Relaxed surfaces of SrOZr2Ga2 (Pmmn)

Miller indices refer to the conventional cell with roughly a = 3.8 Å, b = 3.8 Å, c = 15.5 Å. A slab's termination, or an adsorbate's site, needn't be the most stable one. Unless it was free, the lattice is the bulk crystal's, which may come from another functional.

A (001) slab (4 Ga, 2 O, 2 Sr and 4 Zr atoms), relaxed in r2SCAN:
12
Lattice="3.8053 0 0 0 3.899 0 0 0 28.1936" pbc="T T F"
Sr 2.854 0.975 7.581
O 0.951 2.924 8
Zr 0.951 2.924 10.048
Ga 2.854 0.975 10.699
Ga 0.951 0.975 12.362
Zr 2.854 2.924 13.022
Zr 0.951 0.975 15.172
Ga 2.854 2.924 15.832
Ga 0.951 2.924 17.494
Zr 2.854 0.975 18.146
O 2.854 0.975 20.194
Sr 0.951 2.924 20.613

A (001) slab with Sr2O2 beyond the crystal's formula (8 Ga, 6 O, 6 Sr and 8 Zr atoms), relaxed in r2SCAN:
28
Lattice="3.899 0 0 0 7.6106 0 0 0 33.3585" pbc="T T F"
Sr 0.975 4.837 7.037
O 2.924 4.875 8.251
Sr 2.924 3.08 10.018
Sr 2.924 6.619 10.039
O 0.975 0.88 10.552
O 0.975 4.724 10.659
Zr 0.975 0.949 12.55
Zr 0.975 4.759 12.65
Ga 2.924 2.848 13.273
Ga 2.924 6.666 13.283
Ga 2.924 0.953 14.924
Ga 2.924 4.756 14.946
Zr 0.975 2.849 15.605
Zr 0.975 6.666 15.616
Zr 2.924 0.945 17.743
Zr 2.924 4.761 17.753
Ga 0.975 2.855 18.412
Ga 0.975 6.657 18.435
Ga 0.975 0.945 20.076
Ga 0.975 4.762 20.086
Zr 2.924 2.852 20.708
Zr 2.924 6.662 20.808
O 2.924 2.887 22.699
O 2.924 6.73 22.807
Sr 0.975 0.991 23.319
Sr 0.975 4.53 23.34
O 0.975 2.736 25.108
Sr 2.924 2.774 26.322
